Sc3Zn4SnSi (P-6)

Sc3Zn4SnSi was derived from Sc3Zn4Si2 (P-62m; itself a constructed crystal) by replacing 50% of the Si by Sn in an ordered pattern.

Structure relaxed by r2SCAN in our DFT code. Relaxed separately: the hybrid HSE06 (our DFT code), PBEsol (our DFT code) and the machine-learned potential MACE-MPA-0.

Computing times, on virtual CPUs of a shared AMD EPYC server
Method | k-points | One run
r2SCAN (our DFT code) | 6×6×8 | 63 s on 1 CPU
PBEsol (our DFT code) | 6×6×8 | 43 s on 1 CPU
MS2 (GPAW) | 6×6×8 | not given
rMS-RPBEl (VASP) | 6×6×8 | not given
HSE06 (our DFT code) | 6×6×8 | 3 min on 6 CPUs
MACE-MPA-0 | n/a | under 1 s on 1 CPU
One run is the wall time to compute the 9-atom cell from scratch, at fixed geometry with those k-points, plus any analysis of its bands, orbitals and charges, which differs between methods.

HSE06 tends to make a metal's bands too wide and its moments too large, so a GGA is often nearer to measurement. The density of states is a broadened average over interpolated bands, and can be 20% or more from the value at the Fermi level itself.

The crystal is hexagonal (P-6). Its primitive cell in POSCAR format:
Sc3Zn4SnSi
1.0
6.6303 0 0
-3.3151 5.742 0
0 0 4.1752
Sn Si Sc Zn
1 1 3 4
Direct
0.6667 0.3333 0.5
0.3333 0.6667 0.5
0.0153 0.5776 0
0.5623 0.9847 0
0.4224 0.4377 0
0 0 0
0.0211 0.2446 0.5
0.2235 0.9789 0.5
0.7554 0.7765 0.5

At 0 K, PBEsol finds no imaginary vibration at the zone centre. Its r2SCAN energy of mixing from Sc3Zn4Si2 and Sc3Zn4Sn2 in the P-62m structure is +6 meV/atom.

Property | r2SCAN | HSE06 | PBEsol | MACE-MPA-0
Formation energy (eV/atom) | −0.542 | −0.534 | −0.538 | −0.479
Volume per atom (Å³) | 17.66 | 17.96 | 17.24 | 18.09
Bulk modulus (GPa) | 93 | 89 | 95 | 82
Density of states within 0.4 eV of E_F (states/eV per atom) | 0.37 | 0.30 | 0.40 | n/a
Shear modulus (GPa) | 64 | 64 | 64 | 47
Debye temperature from elasticity (K) | 424 | 427 | 423 | 368

It has no band gap in r2SCAN, and the states at the Fermi level are mainly Sc d. It has none in HSE06 either.